Relaxed point defects in BaSm2WON4 (I4/mcm)

Each is one defect in a periodic cell, named by the atoms that it adds and removes. Nearby atoms may have rearranged, and its site needn't be the most stable one. Unless it was free, the lattice is the bulk crystal's, which may come from another functional.

Sm in place of one N atom (Ba8N31O8Sm17W8, charge +6), loosely relaxed in r2SCAN:
72
Lattice="-6.9635 -6.9635 0 6.9635 -6.9635 0 0 0 11.3962" pbc="T T T"
O 3.13 -9.415 0.768
O 1.018 -7.298 0.757
N 4.066 -6.372 1.447
N 0.904 -11.514 1.532
N -1.043 -9.548 1.518
N -4.492 -7.963 1.523
N -2.491 -5.957 1.625
N 0.95 -4.487 1.581
N -1.016 -2.543 1.589
Sm 2.354 -8.074 2.281
W -0.108 -10.562 2.718
Ba -3.625 -10.271 2.791
Ba -6.799 -7.112 2.799
W -3.513 -6.986 2.808
W -0.005 -3.489 2.835
Ba -0.28 -6.835 3.023
Ba -3.353 -3.746 3.024
W 4.264 -6.172 3.284
N -1.319 -11.759 3.755
N 0.978 -9.481 3.84
N -2.535 -7.998 4.02
N 4.529 -7.83 4.037
N -4.526 -6.016 4.032
N 2.602 -5.909 4.024
N 1.012 -2.466 4.025
N -0.972 -4.461 4.127
O 0 -13.915 5.735
Sm 1.289 -11.753 5.739
O 3.411 -10.463 5.687
O -3.509 -10.391 5.72
Sm -1.328 -9.176 5.723
Sm -4.734 -8.211 5.715
Sm 2.219 -8.216 5.719
O -0.025 -7.062 5.682
Sm 1.323 -4.657 5.693
Sm -1.196 -2.214 5.687
Sm -2.24 -5.739 5.758
Sm 4.778 -5.76 6.042
N -0.98 -11.406 7.293
N 0.993 -9.464 7.255
N 4.494 -7.969 7.313
N -2.473 -7.938 7.33
N -4.457 -5.962 7.339
N 2.506 -5.984 7.289
N -1.051 -4.521 7.324
N 0.941 -2.527 7.294
Ba -0.001 -6.967 8.425
Ba -3.488 -3.492 8.439
W 0.012 -10.431 8.5
W 3.459 -7 8.538
W -0.06 -3.539 8.517
Ba 3.441 -3.47 8.5
Ba 0.029 -0.043 8.517
W -3.464 -6.953 8.566
N 1.001 -11.438 9.743
N -0.996 -9.416 9.721
N -4.51 -8.001 9.725
N 2.426 -8.024 9.662
N 4.473 -5.98 9.758
N 0.849 -4.596 9.768
N -1.109 -2.642 9.791
N -2.519 -5.997 9.891
Sm 1.097 -9.337 11.151
Sm -1.25 -11.72 11.289
Sm -2.436 -8.344 11.343
Sm 4.842 -8.138 11.295
Sm -4.844 -5.921 11.336
Sm 2.315 -5.599 11.277
O -3.504 -10.417 11.368
Sm -1.137 -4.632 11.381
Sm 1.204 -2.274 11.356
O 0.027 -0.028 11.373

Sm in place of one N atom (Ba8N31O8Sm17W8, charge +3, atomic moments summing to 0.7 μB), loosely relaxed in r2SCAN:
72
Lattice="-6.9635 -6.9635 0 6.9635 -6.9635 0 0 0 11.3962" pbc="T T T"
Sm -2.386 -8.326 0.001
Sm -1.008 -4.853 0.004
Sm 1.229 -2.267 0.017
O 0.48 -7.088 0.347
O 3.106 -9.529 0.579
N 4.381 -6.142 1.418
N 0.868 -11.648 1.614
N -1.038 -9.548 1.554
N -4.498 -7.962 1.566
N 1.009 -4.42 1.592
N -2.493 -5.938 1.659
N -0.977 -2.449 1.673
Sm 1.814 -8.377 1.887
W -0.025 -10.52 2.786
W -3.53 -6.968 2.833
Ba -3.489 -10.409 2.868
W 0.053 -3.43 2.864
Ba 0.009 -0.029 2.922
Ba -3.299 -3.6 3.025
Ba -0.256 -6.729 3.098
W 3.658 -6.746 3.077
N 1.076 -9.402 3.882
N -2.527 -7.969 4.038
N -0.973 -11.392 4.121
N -4.483 -5.962 4.075
N 2.35 -5.957 4.07
N -0.952 -4.406 4.138
N 1.069 -2.443 4.067
N 4.508 -7.904 4.244
Sm 1.227 -11.726 5.706
O 3.441 -10.467 5.736
Sm -1.276 -9.197 5.663
Sm -4.724 -8.185 5.728
Sm 2.252 -8.236 5.651
O -6.855 -7.003 5.725
O -0.078 -7.043 5.709
Sm 4.694 -5.701 5.749
Sm 1.271 -4.652 5.744
O 3.459 -3.513 5.692
Sm -1.162 -2.205 5.743
Sm -2.296 -5.711 5.776
N 2.543 -5.994 7.224
N -0.994 -11.535 7.265
N 0.951 -9.509 7.251
N -2.507 -7.961 7.307
N -1.008 -4.51 7.333
N 4.569 -7.996 7.391
N -4.431 -5.933 7.377
N 0.973 -2.508 7.357
W -0.055 -10.511 8.45
Ba 0.018 -6.97 8.388
W 3.526 -6.944 8.503
Ba -3.466 -3.484 8.477
Ba 3.453 -3.479 8.501
Ba 0.034 -0.035 8.517
W -3.442 -6.966 8.581
W -0.017 -3.545 8.567
N -1.058 -9.446 9.648
N 2.476 -7.951 9.642
N 0.984 -11.434 9.736
N 4.509 -5.935 9.736
N 0.976 -4.619 9.72
N -4.473 -7.998 9.751
N -2.409 -6.046 9.869
N -1.043 -2.695 9.889
Sm 1.052 -9.225 10.833
O -6.879 -7.033 11.338
Sm 2.388 -5.613 11.347
Sm -1.238 -11.703 11.385
O -3.501 -10.403 11.372
Sm 4.871 -8.142 11.352
Sm -4.885 -5.892 11.391

Sm in place of one Ba atom (Ba7N32O8Sm17W8, charge +1), loosely relaxed in r2SCAN:
72
Lattice="-6.9635 -6.9635 0 6.9635 -6.9635 0 0 0 11.3962" pbc="T T T"
Sm 4.716 -8.177 0
O -0.011 -6.973 0.023
O -3.481 -3.483 0.017
O 3.471 -3.492 0.019
O 0 -13.918 0.132
N -1.004 -9.54 1.609
N 2.567 -7.95 1.606
N -2.575 -5.967 1.618
N 0.988 -4.411 1.622
N 0.939 -11.64 1.674
N -4.682 -7.908 1.669
N 4.678 -6.016 1.678
N -0.936 -2.289 1.666
Sm 6.956 -6.96 2.694
W -0.009 -10.546 2.844
Ba 3.473 -10.444 2.846
W -3.592 -6.964 2.845
Ba -0.008 -6.969 2.847
W 3.58 -6.965 2.844
Ba 3.473 -3.482 2.848
W -0.004 -3.39 2.846
N -0.949 -11.626 4.031
N 4.654 -7.911 4.025
N -4.673 -6.016 4.022
N -1.017 -4.409 4.05
N 0.955 -2.342 4.039
N 0.996 -9.529 4.051
N -2.574 -7.961 4.061
N 2.562 -5.962 4.057
Sm 1.173 -11.718 5.695
O 3.476 -10.436 5.666
Sm -1.33 -9.186 5.695
Sm 2.206 -8.287 5.692
Sm -4.761 -8.152 5.684
O -0.011 -6.954 5.66
Sm 4.734 -5.778 5.697
Sm -2.217 -5.657 5.705
Sm 1.307 -4.748 5.7
O 3.486 -3.489 5.672
Sm -1.203 -2.22 5.687
O -0.002 -0.005 5.713
N -1.004 -11.449 7.321
N 0.988 -9.445 7.32
N -2.49 -7.975 7.327
N 4.471 -7.961 7.313
N -4.485 -5.972 7.315
N 2.476 -5.958 7.331
N -1.019 -4.477 7.328
N 0.99 -2.487 7.317
Ba 3.471 -10.451 8.535
W -0.014 -10.442 8.542
W -3.488 -6.966 8.542
Ba -0.009 -6.962 8.528
W 3.468 -6.973 8.542
W -0.007 -3.484 8.543
Ba 3.472 -3.489 8.541
Ba 6.954 -6.963 8.551
N -1.025 -9.428 9.741
N 2.451 -7.989 9.734
N 0.965 -11.434 9.793
N -4.495 -7.944 9.782
N -2.479 -5.963 9.752
N 4.468 -6.009 9.801
N 0.998 -4.49 9.753
N -0.981 -2.472 9.783
Sm -1.223 -11.685 11.381
Sm 1.287 -9.172 11.389
Sm -2.218 -8.261 11.387
Sm -4.735 -5.755 11.381
Sm 2.201 -5.666 11.377
Sm -1.312 -4.755 11.377
Sm 1.199 -2.241 11.394

Sm in place of one W atom (Ba8N32O8Sm17W7, charge -3), loosely relaxed in r2SCAN:
72
Lattice="-6.9635 -6.9635 0 6.9635 -6.9635 0 0 0 11.3962" pbc="T T T"
Sm -1.18 -11.637 0.006
Sm 1.169 -9.261 0.013
N 1.035 -11.463 1.208
N -1.019 -9.411 1.202
N -4.484 -7.963 1.625
N -2.48 -5.962 1.624
N -1.002 -2.477 1.643
N 2.467 -7.97 1.659
N 4.522 -5.919 1.697
N 1.008 -4.495 1.656
Sm -0.016 -10.455 2.848
Ba 3.47 -10.442 2.845
W -3.485 -6.96 2.838
Ba -0.001 -6.969 2.847
W -0.003 -3.486 2.85
Ba 0.001 -13.924 2.854
W 3.485 -6.956 2.862
Ba 3.479 -3.479 2.853
N -2.46 -7.982 4.029
N -4.515 -5.932 4.017
N -1.014 -4.495 4.046
N 4.477 -7.965 4.075
N 2.477 -5.962 4.077
N 1.003 -2.484 4.056
N -1.021 -11.471 4.517
N 1.034 -9.426 4.475
Sm 1.186 -11.616 5.692
Sm -1.188 -9.267 5.686
Sm -4.746 -8.225 5.709
Sm 2.263 -8.171 5.723
O -0.016 -6.82 5.722
Sm 4.692 -5.757 5.742
Sm -2.222 -5.702 5.714
Sm 1.242 -4.723 5.729
O -3.34 -3.509 5.721
O 3.333 -3.458 5.723
Sm -1.247 -2.24 5.72
O 0.012 -0.161 5.724
N -2.483 -7.97 7.301
N -4.479 -5.975 7.285
N -0.996 -4.472 7.324
N 1 -2.485 7.335
N -1.041 -11.48 7.407
N 1.015 -9.427 7.375
N 4.491 -7.982 7.386
N 2.464 -5.946 7.394
Ba -0.003 -13.918 8.547
W -0.004 -10.447 8.548
Ba 3.467 -10.446 8.544
W -3.484 -6.967 8.507
Ba -0.003 -6.978 8.547
W -0.002 -3.479 8.548
Ba -3.473 -10.447 8.553
W 3.477 -6.967 8.589
N 1.031 -11.473 9.699
N -1.023 -9.419 9.711
N -4.503 -7.98 9.708
N -2.469 -5.951 9.706
N 2.474 -7.971 9.79
N 4.472 -5.978 9.817
N 0.992 -4.468 9.774
N -1 -2.477 9.76
Sm -2.278 -8.173 11.368
Sm 4.738 -8.227 11.387
O 0.019 -6.813 11.37
Sm -4.695 -5.748 11.355
Sm 2.217 -5.702 11.381
Sm -1.246 -4.725 11.368
O -3.328 -3.464 11.371
O 3.331 -3.5 11.377
Sm 1.239 -2.236 11.376
O -0.026 -0.134 11.376

Sm in place of one W atom (Ba8N32O8Sm17W7, charge -2, atomic moments summing to 0.8 μB), loosely relaxed in r2SCAN:
72
Lattice="-6.9635 -6.9635 0 6.9635 -6.9635 0 0 0 11.3962" pbc="T T T"
Sm 1.33 -9.308 0.008
Sm 4.75 -8.23 0
Sm -4.759 -5.715 0.039
O 3.327 -3.5 0.003
N -0.833 -9.51 0.916
N 2.666 -7.801 1.48
N 1.117 -11.539 1.557
N -4.473 -7.962 1.635
N -2.466 -5.974 1.59
N 0.991 -4.453 1.639
N -1.016 -2.446 1.654
N 4.723 -5.74 1.967
Sm -0.317 -10.457 2.842
W -3.388 -7.016 2.822
Ba 0.097 -6.97 2.78
Ba 3.352 -3.477 2.849
Ba 3.393 -10.442 2.852
Ba -6.868 -6.963 2.923
W 3.579 -6.897 2.875
W -0.044 -3.487 2.851
N -2.254 -8.165 3.751
N -1.024 -4.533 4.036
N 1.103 -9.349 4.131
N 4.494 -7.945 4.106
N 2.49 -5.958 4.062
N 0.987 -2.525 4.07
N -4.3 -6.106 4.211
N -0.827 -11.383 4.786
Sm 2.203 -8.219 5.647
Sm 1.327 -11.587 5.694
Sm -1.171 -9.172 5.696
Sm -4.781 -8.239 5.728
O -0.009 -6.894 5.71
Sm -2.208 -5.708 5.701
Sm 1.246 -4.726 5.711
O -3.435 -3.49 5.724
O 3.326 -3.486 5.701
Sm -1.248 -2.222 5.723
O 0.032 -0.216 5.734
Sm 4.673 -5.752 5.779
N 0.887 -9.545 7.207
N -2.594 -7.872 7.156
N -1.022 -4.463 7.308
N 4.519 -7.939 7.376
N 2.493 -5.922 7.365
N 0.986 -2.478 7.363
N -4.586 -5.883 7.482
N -1.156 -11.574 7.576
Ba 3.45 -10.448 8.54
W -3.508 -6.952 8.528
Ba -0.012 -6.96 8.516
W -0.034 -3.479 8.546
W -0.076 -10.446 8.551
W 3.45 -6.983 8.57
Ba 6.951 -6.968 8.577
Ba 3.437 -3.481 8.557
N -1.133 -9.319 9.562
N 2.367 -8.06 9.601
N -4.471 -7.998 9.742
N -2.448 -5.981 9.717
N 0.973 -4.472 9.747
N -1.034 -2.491 9.767
N 0.91 -11.354 9.872
N 4.359 -6.076 9.955
Sm -2.275 -8.142 11.331
Sm -1.191 -11.732 11.39
O 0.014 -6.756 11.355
Sm 2.174 -5.692 11.362
Sm -1.252 -4.726 11.364
O -3.425 -3.461 11.368
Sm 1.25 -2.24 11.393
O -0.017 -0.073 11.388

W in place of one O atom (Ba8N32O7Sm16W9, charge +2, atomic moments summing to 1.8 μB), loosely relaxed in r2SCAN:
72
Lattice="-6.9635 -6.9635 0 6.9635 -6.9635 0 0 0 11.3962" pbc="T T T"
Sm 1.206 -9.127 0.036
Sm -2.186 -8.195 0.038
Sm 2.165 -5.735 0.036
Sm -1.239 -4.786 0.034
Sm -1.278 -11.504 0.083
Sm 4.561 -8.271 0.087
Sm -4.568 -5.653 0.086
Sm 1.27 -2.425 0.092
N 0.964 -11.343 1.586
N -4.4 -7.934 1.594
N 4.376 -6.004 1.581
N -0.969 -2.585 1.589
N -1.025 -9.344 1.691
N 2.364 -7.984 1.686
N -2.389 -5.953 1.681
N 1.013 -4.585 1.701
Ba 6.956 -6.963 2.741
Ba 3.469 -10.451 2.831
Ba 3.477 -3.488 2.827
W -0.008 -10.376 2.865
W -3.432 -6.962 2.863
W 3.408 -6.969 2.858
W -0.006 -3.548 2.873
Ba -0.013 -6.961 2.969
N -1.057 -11.412 3.97
N 4.436 -8.018 3.978
N -4.463 -5.929 4
N 1.023 -2.51 4.006
N 0.984 -9.464 4.192
N -2.502 -7.951 4.178
N 2.497 -5.971 4.179
N -1.008 -4.473 4.177
O 6.868 -6.898 5.358
Sm 1.344 -11.572 5.579
O -3.482 -10.435 5.646
Sm -4.592 -8.347 5.574
Sm 4.627 -5.614 5.563
Sm -1.385 -2.358 5.575
O 3.474 -10.443 5.652
Sm -1.228 -9.197 5.786
Sm 2.227 -8.183 5.782
O 0.001 -6.961 5.837
Sm -2.251 -5.745 5.786
Sm 1.225 -4.734 5.79
N -1.106 -11.329 7.251
N 4.361 -8.068 7.259
N -4.372 -5.876 7.253
N 1.115 -2.594 7.273
N 1.061 -9.545 7.471
N -2.591 -8.027 7.461
N 2.588 -5.906 7.465
N -1.07 -4.365 7.455
Ba 0.008 -0.007 7.651
W -0.032 -10.588 8.577
Ba 3.475 -10.447 8.576
Ba -0.007 -6.97 8.599
W 3.635 -6.99 8.583
W -3.641 -6.946 8.585
Ba 3.48 -3.484 8.577
W 0.02 -3.337 8.582
N 0.671 -11.899 9.784
N 2.58 -7.9 9.84
N -4.965 -7.632 9.799
N 4.973 -6.31 9.787
N -2.585 -6.025 9.826
N -0.683 -2.023 9.777
N -0.954 -9.533 9.854
N 0.934 -4.396 9.851
W 0 -13.921 10.217
O -3.466 -3.494 11.341
O 3.468 -3.493 11.342
O -0.008 -6.967 11.384

W in place of one O atom (Ba8N32O7Sm16W9, charge +4), loosely relaxed in r2SCAN:
72
Lattice="-6.9635 -6.9635 0 6.9635 -6.9635 0 0 0 11.3962" pbc="T T T"
N 4.772 -6.5 1.378
N -0.68 -2.073 1.446
N 0.925 -11.414 1.587
N -1.06 -9.38 1.602
N -4.374 -7.97 1.592
N -2.395 -5.975 1.649
N 0.954 -4.414 1.647
N 2.291 -7.952 1.748
W -0.048 -10.396 2.828
W -3.418 -6.96 2.85
W 3.57 -7.031 2.793
W 0.009 -3.325 2.821
Ba 3.402 -10.509 2.903
Ba -3.467 -10.429 2.868
Ba 0.032 -6.868 2.937
Ba -6.845 -6.857 3.044
N -1.062 -11.43 3.993
N 4.426 -8.111 4.005
N 2.706 -5.891 4.002
N -1.064 -4.284 3.982
N 0.948 -9.459 4.103
N -2.439 -7.935 4.099
N -4.43 -5.954 4.068
N 1.083 -2.51 4.074
Sm 1.324 -11.628 5.686
O 3.431 -10.489 5.682
O -3.425 -10.38 5.686
Sm -1.248 -9.259 5.684
Sm -4.576 -8.206 5.684
Sm 2.239 -8.218 5.684
O 6.869 -6.979 5.688
O 0.149 -6.727 5.683
Sm 4.741 -5.711 5.689
Sm -2.187 -5.647 5.686
Sm 1.393 -4.684 5.686
Sm -1.224 -2.241 5.68
N 0.941 -9.45 7.255
N 4.421 -8.092 7.336
N -2.439 -7.941 7.275
N -4.425 -5.955 7.304
N 1.102 -2.488 7.332
N -1.065 -11.425 7.382
N 2.698 -5.878 7.378
N -1.045 -4.267 7.354
Ba -6.848 -6.856 8.328
Ba 0.028 -6.874 8.428
Ba 3.407 -10.498 8.458
Ba -3.468 -10.417 8.511
W -0.048 -10.385 8.539
W -3.418 -6.964 8.523
W 0.007 -3.316 8.549
W 3.563 -7.03 8.569
N 2.288 -7.961 9.608
N -2.384 -5.969 9.704
N 0.939 -4.406 9.738
N 0.921 -11.399 9.786
N -1.062 -9.367 9.76
N -4.375 -7.956 9.798
N -0.715 -2.074 9.91
N 4.756 -6.482 9.982
Sm -1.372 -11.657 11.378
Sm 0.709 -9.118 11.382
Sm 3.604 -8.554 11.377
Sm -2.298 -7.996 11.386
W 6.028 -7.816 11.381
O -0.065 -6.901 11.384
Sm 2.092 -5.718 11.377
Sm -4.726 -5.61 11.377
Sm -1.233 -4.763 11.377
O -3.359 -3.773 11.383
O 3.437 -3.797 11.386
Sm 1.569 -2.418 11.391

W in place of one O atom (Ba8N32O7Sm16W9, charge +6), loosely relaxed in r2SCAN:
72
Lattice="-6.9635 -6.9635 0 6.9635 -6.9635 0 0 0 11.3962" pbc="T T T"
O -0.007 -6.965 0.001
O -3.474 -3.482 0.034
O 3.466 -3.521 0.039
W -6.954 -6.969 1.226
N -0.913 -9.613 1.521
N 2.638 -7.874 1.518
N -5.095 -7.573 1.547
N -2.651 -6.044 1.527
N 0.909 -4.333 1.531
N -0.598 -1.873 1.541
N 0.605 -12.066 1.558
N 5.098 -6.367 1.551
W -0.031 -10.636 2.789
Ba 0.001 -6.966 2.778
W 3.671 -7.001 2.784
W -3.673 -6.935 2.791
Ba -3.488 -3.488 2.806
Ba 3.48 -3.483 2.81
W 0.032 -3.293 2.787
N 1.037 -9.566 3.861
N -2.598 -8.001 3.856
Ba 6.946 -6.973 3.913
N 2.61 -5.929 3.864
N -1.04 -4.36 3.86
N -1.129 -11.334 4.101
N 4.366 -8.107 4.09
N -4.376 -5.845 4.107
N 1.132 -2.596 4.098
O 0.009 -6.951 5.516
Sm -1.21 -9.186 5.584
Sm 2.22 -8.178 5.58
Sm -2.222 -5.755 5.592
Sm 1.211 -4.752 5.584
O -3.478 -10.442 5.725
O -3.471 -3.496 5.725
Sm -4.597 -8.368 5.832
Sm 4.596 -5.549 5.845
Sm -1.419 -2.387 5.827
Sm 1.398 -11.578 5.851
O 0.047 -13.85 6.157
N 0.963 -9.467 7.166
N -2.503 -7.926 7.161
N 2.506 -5.996 7.17
N -0.971 -4.46 7.172
N 4.451 -8.04 7.438
N 1.072 -2.507 7.448
N -1.089 -11.396 7.458
N -4.441 -5.877 7.471
Ba 0.004 -6.958 8.372
W -0.012 -10.359 8.517
W -3.394 -6.954 8.517
W 3.405 -6.979 8.51
W 0.01 -3.56 8.512
Ba -3.479 -3.484 8.532
Ba 3.481 -3.482 8.53
Ba -6.961 -6.959 8.649
N -1.033 -9.315 9.696
N 2.365 -8.003 9.689
N -2.353 -5.937 9.701
N 1.027 -4.605 9.693
N -4.341 -7.891 9.848
N 4.358 -6.052 9.841
N -0.916 -2.607 9.843
N 0.917 -11.307 9.852
Sm -1.381 -11.492 11.208
Sm 4.523 -8.344 11.217
Sm -4.522 -5.583 11.205
Sm 1.384 -2.444 11.21
Sm 1.179 -9.113 11.319
Sm -2.14 -8.133 11.32
Sm 2.16 -5.774 11.307
Sm -1.18 -4.805 11.311

W in place of one O atom (Ba8N32O7Sm16W9, charge +8), loosely relaxed in r2SCAN:
72
Lattice="-6.9635 -6.9635 0 6.9635 -6.9635 0 0 0 11.3962" pbc="T T T"
Sm 1.161 -9.105 0.067
Sm -2.138 -8.118 0.063
Sm 2.138 -5.786 0.059
Sm -1.185 -4.804 0.056
Sm -1.424 -11.463 0.159
Sm 4.492 -8.367 0.167
Sm -4.506 -5.557 0.157
Sm 1.399 -2.463 0.165
N 0.858 -11.337 1.475
N -4.378 -7.836 1.477
N 4.371 -6.097 1.49
N -0.878 -2.589 1.486
N -1.059 -9.333 1.695
N 2.364 -8.008 1.7
N -2.372 -5.917 1.691
N 1.03 -4.6 1.696
Ba 3.476 -10.443 2.847
Ba -0.001 -0.004 2.799
W -0.031 -10.39 2.853
W 3.425 -6.989 2.863
W -3.426 -6.946 2.85
W 0.013 -3.538 2.858
Ba 3.474 -3.482 2.852
Ba -0.004 -6.966 3.002
N -1.095 -11.46 3.889
N 4.503 -8.05 3.894
N -4.486 -5.865 3.874
N 1.086 -2.467 3.881
N 0.947 -9.497 4.205
N -2.531 -7.91 4.213
N 2.524 -6.022 4.22
N -0.945 -4.439 4.221
O -6.877 -6.907 5.342
Sm 1.411 -11.551 5.558
Sm -4.578 -8.388 5.561
Sm 4.563 -5.536 5.572
Sm -1.442 -2.413 5.571
O -3.483 -3.491 5.655
O 3.467 -3.491 5.654
Sm -1.215 -9.162 5.795
Sm 2.187 -8.178 5.79
Sm -2.215 -5.757 5.795
Sm 1.203 -4.766 5.794
O -0.007 -6.973 5.86
N -1.132 -11.328 7.275
N 4.358 -8.069 7.262
N -4.379 -5.848 7.273
N 1.095 -2.598 7.262
N 1.026 -9.555 7.513
N -2.607 -8.009 7.514
N 2.579 -5.918 7.527
N -1.064 -4.369 7.52
Ba -0.007 -0.008 7.501
W -0.037 -10.627 8.584
Ba 3.466 -10.449 8.573
Ba -0.012 -6.958 8.603
W 3.65 -6.989 8.585
W -3.672 -6.937 8.583
Ba 3.469 -3.481 8.573
W 0.011 -3.305 8.583
N 0.602 -12.065 9.812
N -5.109 -7.577 9.816
N 5.089 -6.352 9.817
N -0.621 -1.868 9.819
N -0.91 -9.601 9.858
N 2.638 -7.877 9.859
N -2.649 -6.058 9.853
N 0.891 -4.326 9.852
W 6.95 -6.965 10.084
O -3.47 -3.491 11.349
O 3.452 -3.52 11.343
O -0.011 -6.97 11.39

W in place of one O atom (Ba8N32O7Sm16W9, charge +3, atomic moments summing to 2.5 μB), loosely relaxed in r2SCAN:
72
Lattice="-6.9635 -6.9635 0 6.9635 -6.9635 0 0 0 11.3962" pbc="T T T"
Sm 1.2 -9.131 0.042
Sm -2.178 -8.178 0.044
Sm 2.158 -5.753 0.043
Sm -1.227 -4.785 0.041
Sm -1.323 -11.52 0.095
Sm 4.544 -8.278 0.097
Sm -4.553 -5.65 0.094
Sm 1.312 -2.418 0.102
N 0.947 -11.337 1.567
N -4.383 -7.927 1.583
N 4.364 -6.013 1.573
N -0.959 -2.591 1.575
N -1.026 -9.328 1.679
N 2.354 -7.983 1.684
N -2.386 -5.944 1.682
N 1.019 -4.588 1.695
Ba 6.956 -6.963 2.744
Ba 3.469 -10.451 2.827
Ba 3.476 -3.486 2.83
W -0.013 -10.37 2.856
W -3.423 -6.959 2.866
W 3.401 -6.974 2.861
W -0.001 -3.545 2.868
Ba -0.01 -6.957 2.978
N -1.078 -11.396 3.948
N 4.433 -8.032 3.959
N -4.47 -5.917 3.968
N 1.029 -2.501 3.992
N 0.979 -9.47 4.192
N -2.501 -7.941 4.193
N 2.496 -5.98 4.189
N -0.998 -4.468 4.179
O 6.837 -6.844 5.332
Sm 1.354 -11.58 5.566
O -3.479 -10.428 5.649
Sm -4.576 -8.371 5.575
Sm 4.632 -5.606 5.559
O -3.484 -3.489 5.649
Sm -1.399 -2.363 5.563
Sm -1.218 -9.197 5.787
Sm 2.221 -8.187 5.787
O 0 -6.964 5.844
Sm -2.239 -5.74 5.791
Sm 1.222 -4.74 5.796
N -1.11 -11.329 7.26
N 4.363 -8.077 7.261
N -4.375 -5.873 7.253
N 1.114 -2.597 7.272
N 1.057 -9.556 7.484
N -2.589 -8.031 7.488
N 2.587 -5.908 7.483
N -1.062 -4.365 7.471
Ba 0.012 -0.018 7.616
W -0.033 -10.607 8.586
Ba 3.477 -10.449 8.572
Ba -0.005 -6.969 8.6
W 3.639 -6.996 8.585
W -3.643 -6.941 8.588
Ba 3.48 -3.489 8.578
W 0.023 -3.324 8.589
N 0.66 -11.936 9.793
N -0.945 -9.55 9.84
N 2.585 -7.908 9.84
N -4.965 -7.631 9.804
N 4.973 -6.31 9.791
N -2.588 -6.02 9.83
N 0.927 -4.382 9.842
N -0.665 -1.994 9.794
W 6.962 -6.963 10.227
O -3.477 -3.491 11.34
O 3.472 -3.49 11.341
O -0.009 -6.964 11.381

W in place of one O atom (Ba8N32O7Sm16W9, charge +1, atomic moments summing to 0.9 μB), loosely relaxed in r2SCAN:
72
Lattice="-6.9635 -6.9635 0 6.9635 -6.9635 0 0 0 11.3962" pbc="T T T"
Sm 1.23 -9.143 0.03
Sm -2.173 -8.195 0.033
Sm 2.159 -5.734 0.025
Sm -1.26 -4.768 0.028
Sm -1.279 -11.515 0.076
Sm 4.544 -8.223 0.071
Sm -4.562 -5.7 0.075
Sm 1.273 -2.405 0.082
N 0.97 -11.362 1.593
N -4.403 -7.938 1.603
N 4.384 -6 1.585
N -0.978 -2.57 1.595
N -1.027 -9.357 1.696
N 2.37 -7.987 1.705
N -2.387 -5.954 1.692
N 1.005 -4.58 1.7
Ba 6.956 -6.963 2.738
Ba 3.469 -10.448 2.829
Ba 3.479 -3.489 2.829
W -0.006 -10.389 2.865
W -3.43 -6.964 2.868
W 3.411 -6.965 2.864
W -0.009 -3.539 2.868
Ba -0.01 -6.963 2.963
N -1.047 -11.418 3.991
N 4.437 -8.005 4
N -4.459 -5.935 4.014
N 1.022 -2.511 4.013
N 0.986 -9.467 4.185
N -2.499 -7.956 4.178
N 2.49 -5.962 4.171
N -1.011 -4.47 4.17
O 6.889 -6.923 5.378
Sm 1.335 -11.572 5.585
Sm -4.593 -8.337 5.585
Sm 4.616 -5.625 5.581
O 3.477 -3.478 5.649
Sm -1.374 -2.355 5.579
O 3.474 -10.446 5.651
Sm -1.215 -9.207 5.782
Sm 2.233 -8.182 5.781
O -0.002 -6.956 5.833
Sm -2.255 -5.744 5.783
Sm 1.215 -4.726 5.785
N -1.095 -11.321 7.242
N -4.372 -5.88 7.25
N 4.357 -8.069 7.251
N 1.11 -2.599 7.268
N -2.585 -8.033 7.449
N 2.578 -5.904 7.45
N -1.074 -4.364 7.445
N 1.057 -9.538 7.451
Ba -6.963 -6.963 7.681
W -0.026 -10.586 8.574
Ba 3.47 -10.446 8.577
Ba -0.007 -6.97 8.6
W 3.62 -6.988 8.574
W -3.628 -6.95 8.581
Ba 3.481 -3.487 8.581
W 0.015 -3.336 8.58
N 0.674 -11.899 9.784
N -4.931 -7.658 9.785
N 4.934 -6.287 9.777
N -2.574 -6.017 9.837
N 0.926 -4.396 9.85
N -0.681 -2.013 9.771
N -0.946 -9.529 9.852
N 2.566 -7.906 9.859
W -0.002 -13.915 10.202
O -3.467 -3.494 11.342
O 3.468 -3.492 11.348
O -0.008 -6.968 11.389

W in place of one O atom (Ba8N32O7Sm16W9, charge +5, atomic moments summing to 0.8 μB), loosely relaxed in r2SCAN:
72
Lattice="-6.9635 -6.9635 0 6.9635 -6.9635 0 0 0 11.3962" pbc="T T T"
O -3.481 -3.483 0.029
O 3.47 -3.513 0.034
W 0.006 -0.008 1.226
N -0.935 -9.587 1.508
N 2.642 -7.868 1.525
N -2.659 -6.05 1.534
N 0.935 -4.363 1.516
N 0.646 -11.988 1.581
N -5.111 -7.577 1.561
N 5.108 -6.368 1.561
N -0.642 -1.96 1.564
W -0.035 -10.621 2.784
Ba 3.472 -10.453 2.801
Ba 0 -6.971 2.774
W 3.669 -6.993 2.792
W -3.678 -6.943 2.799
Ba 3.481 -3.481 2.798
W 0.034 -3.315 2.78
N 1.044 -9.564 3.869
N -2.599 -8.008 3.861
Ba 6.936 -6.987 3.888
N 2.605 -5.92 3.866
N -1.052 -4.371 3.862
N -1.134 -11.337 4.098
N 4.351 -8.094 4.107
N -4.37 -5.862 4.124
N 1.125 -2.599 4.105
O 0.008 -6.957 5.517
Sm -1.217 -9.193 5.584
Sm 2.218 -8.183 5.581
Sm -2.222 -5.761 5.593
Sm 1.221 -4.748 5.586
O -3.481 -10.444 5.723
O -3.464 -3.502 5.725
Sm 1.384 -11.59 5.845
Sm -4.604 -8.352 5.829
Sm 4.603 -5.549 5.839
Sm -1.422 -2.409 5.808
O 0.116 -13.791 6.135
N 0.968 -9.462 7.167
N -2.507 -7.927 7.161
N 2.512 -5.996 7.173
N -0.974 -4.468 7.169
N -1.089 -11.388 7.442
N 4.469 -8.033 7.424
N 1.057 -2.502 7.43
N -4.436 -5.87 7.477
Ba 0.008 -6.956 8.378
W -0.015 -10.354 8.51
W -3.398 -6.955 8.525
W 3.42 -6.979 8.51
W 0.009 -3.561 8.503
Ba -3.48 -3.485 8.536
Ba 3.478 -3.479 8.538
Ba -6.957 -6.96 8.654
N -1.036 -9.31 9.68
N 2.375 -8 9.688
N -2.352 -5.945 9.709
N 1.033 -4.599 9.673
N 0.918 -11.302 9.839
N -4.354 -7.902 9.838
N 4.375 -6.042 9.829
N -0.927 -2.613 9.828
Sm -1.334 -11.483 11.231
Sm 4.553 -8.344 11.23
Sm -4.56 -5.582 11.221
Sm 1.332 -2.45 11.234
Sm 1.189 -9.115 11.328
Sm -2.152 -8.147 11.325
Sm 2.165 -5.762 11.309
Sm -1.194 -4.8 11.325
O -0.002 -6.964 11.393
